Relaxed structures from a DFT study of the aqueous cleavage of the Si-O bond of SiF2-O in the ring SiF2O(SiH2O)4 (a cluster model of SiO2) by water; 3 further explicit waters

They can include metastable forms and fragments. Learned potentials proposed many of the starting structures.

The reactants' complex (2 F, 16 H, 9 O and 5 Si atoms, singlet), relaxed in B3LYP-D4 in a continuum of water:
32
pbc="F F F"
F 1.56 -3.244 0.275
Si 0.301 -2.659 -0.509
F 0.044 -3.749 -1.656
O -1.006 -2.652 0.402
Si -1.933 -2.074 1.633
O -2.223 -0.484 1.424
Si -3.017 0.715 0.644
O -2.401 0.94 -0.854
Si -1.467 1.846 -1.846
O -0.003 1.149 -2.066
Si 0.886 -0.172 -2.403
O 0.666 -1.28 -1.212
O 3.414 -0.152 0.603
O 0.986 -0.724 1.705
O 2.55 2.402 0.047
O 0.083 1.772 1.091
H -3.205 -2.821 1.564
H -1.244 -2.276 2.917
H -4.428 0.308 0.477
H -2.895 1.947 1.443
H -2.152 1.903 -3.154
H -1.26 3.193 -1.283
H 2.306 0.215 -2.422
H 0.446 -0.769 -3.68
H 2.561 -0.456 1.005
H 3.55 -0.724 -0.167
H 1.008 -0.849 2.664
H 0.58 0.17 1.566
H 2.54 2.563 -0.908
H 2.932 1.495 0.154
H 0.929 2.107 0.705
H -0.11 2.359 1.836

The products' complex (2 F, 16 H, 9 O and 5 Si atoms, singlet), relaxed in B3LYP-D4 in a continuum of water:
32
pbc="F F F"
F -0.287 -1.145 -1.082
Si -1.621 -0.84 -0.258
F -2.401 -2.236 -0.291
O -1.257 -0.465 1.253
Si -0.882 -0.931 2.789
O -0.065 -2.342 2.74
Si 1.183 -3.234 2.161
O 1.852 -2.477 0.874
Si 2.667 -1.174 0.309
O 1.943 0.184 0.856
Si 1.546 1.77 0.748
O 0.426 2.048 -0.416
O -2.519 0.249 -1.013
O 0.792 1.411 -2.937
O -1.748 0.747 -3.7
O -2.182 2.714 -0.357
H -2.138 -1.156 3.529
H -0.058 0.133 3.384
H 0.656 -4.532 1.703
H 2.187 -3.386 3.234
H 4.049 -1.218 0.835
H 2.648 -1.222 -1.164
H 0.93 2.184 2.022
H 2.786 2.529 0.463
H -0.105 1.172 -3.285
H -2.469 1.228 -0.731
H 0.601 1.824 -1.381
H 1.09 2.155 -3.483
H -1.198 2.624 -0.284
H -1.806 -0.066 -4.225
H -2.492 2.936 0.535
H -2.126 0.513 -2.827

An intermediate (2 F, 16 H, 9 O and 5 Si atoms, singlet), relaxed in B3LYP-D4 in a continuum of water:
32
pbc="F F F"
F 1.99 2.189 1.151
Si 0.714 1.23 1.709
F -0.582 0.217 2.259
O -0.335 2.023 0.66
Si -1.967 2.123 0.518
O -2.547 0.854 -0.351
Si -2.218 -0.229 -1.527
O -1.332 -1.479 -0.909
Si -1.327 -2.504 0.391
O 0.173 -2.524 1.027
Si 1.462 -1.713 1.627
O 1.507 -0.146 1.111
O 1.064 -1.736 -2.466
O 1.008 2.363 -1.803
O 2.313 0.206 -1.395
O 0.986 1.77 3.26
H -2.64 2.13 1.829
H -2.245 3.36 -0.24
H -3.503 -0.746 -2.034
H -1.393 0.38 -2.588
H -2.326 -2.047 1.375
H -1.616 -3.865 -0.098
H 2.672 -2.361 1.086
H 1.426 -1.762 3.101
H 1.493 -2.586 -2.278
H 0.218 -1.756 -1.971
H 0.527 2.398 -0.946
H 1.812 1.072 -1.658
H 0.319 2.251 -2.478
H 1.84 -0.586 -1.864
H 0.385 1.39 3.917
H 2.123 0.084 -0.415

An intermediate (2 F, 16 H, 9 O and 5 Si atoms, singlet), relaxed in B3LYP-D4 in a continuum of water:
32
pbc="F F F"
F -3.16 -0.25 0.704
Si -1.59 0.08 0.418
F -1.733 -0.522 -1.156
O -1.121 1.576 -0.084
Si -0.477 2.285 -1.403
O 0.94 1.516 -1.778
Si 1.632 0.727 -3.052
O 0.878 -0.701 -3.303
Si 0.635 -2.226 -2.755
O 0.874 -2.283 -1.137
Si 0.184 -2.441 0.342
O -0.473 -1.041 0.869
O -2.161 -1.011 4.004
O 0.75 1.795 2.722
O 2.318 0.885 0.692
O -1.57 0.774 2.151
H -1.383 2.207 -2.567
H -0.163 3.679 -1.04
H 1.472 1.535 -4.276
H 3.044 0.509 -2.689
H 1.635 -3.11 -3.388
H -0.742 -2.63 -3.097
H -0.866 -3.48 0.269
H 1.254 -2.804 1.289
H 0.732 2.763 2.682
H -3.115 -1.18 4.068
H 1.356 1.512 1.988
H -0.682 1.196 2.404
H 1.904 1.119 -0.162
H -1.774 -1.868 3.763
H -1.801 0.108 2.867
H 3.202 1.28 0.657

An intermediate (2 F, 16 H, 9 O and 5 Si atoms, singlet), relaxed in B3LYP-D4 in a continuum of water:
32
pbc="F F F"
F -3.37 0.237 -1.192
Si -1.91 0.854 -0.835
F -2.349 2.374 -1.402
O -1.658 1.358 0.71
Si -1.157 2.642 1.593
O 0.405 2.976 1.227
Si 1.843 2.536 0.589
O 2.074 0.914 0.776
Si 1.846 -0.33 1.83
O 0.251 -0.67 1.921
Si -1.134 -1.326 1.37
O -1.442 -0.863 -0.216
O 1.817 -0.474 -1.816
O 1.356 -3.117 -1.447
O -1.219 -2.642 -1.929
O -0.688 0.677 -1.941
H -1.962 3.842 1.296
H -1.25 2.252 3.012
H 1.859 2.806 -0.86
H 2.904 3.267 1.309
H 2.584 -1.491 1.299
H 2.297 0.07 3.176
H -0.988 -2.792 1.287
H -2.244 -0.916 2.239
H -1.381 -1.63 -0.959
H 2.203 -0.011 -1.053
H 1.467 -3.341 -0.51
H -0.275 -2.946 -1.786
H -1.784 -3.407 -1.737
H 0.904 -0.106 -1.869
H -0.607 1.414 -2.566
H 1.608 -2.157 -1.516

A reactant or product on its own (2 F, 10 H, 6 O and 5 Si atoms, singlet), relaxed in B3LYP-D4 in a continuum of water:
23
pbc="F F F"
O -2.831 1.025 0.831
Si -1.795 0.208 1.841
O -0.918 -0.723 0.826
Si -0.394 -2.225 0.416
O 1.218 -2.168 0.169
Si 2.58 -1.531 -0.47
O 2.602 0.093 -0.251
Si 1.89 1.497 0.173
O 0.518 1.703 -0.723
Si -0.427 1.198 -1.91
O -1.993 1.407 -1.667
F -0.063 1.964 -3.263
F -0.071 -0.332 -2.229
H -3.406 1.723 1.186
H -2.557 -0.636 2.786
H -0.916 1.163 2.541
H -1.078 -2.651 -0.818
H -0.652 -3.15 1.537
H 3.732 -2.109 0.246
H 2.632 -1.812 -1.917
H 1.496 1.47 1.592
H 2.811 2.603 -0.14
H -2.377 1.284 -0.757
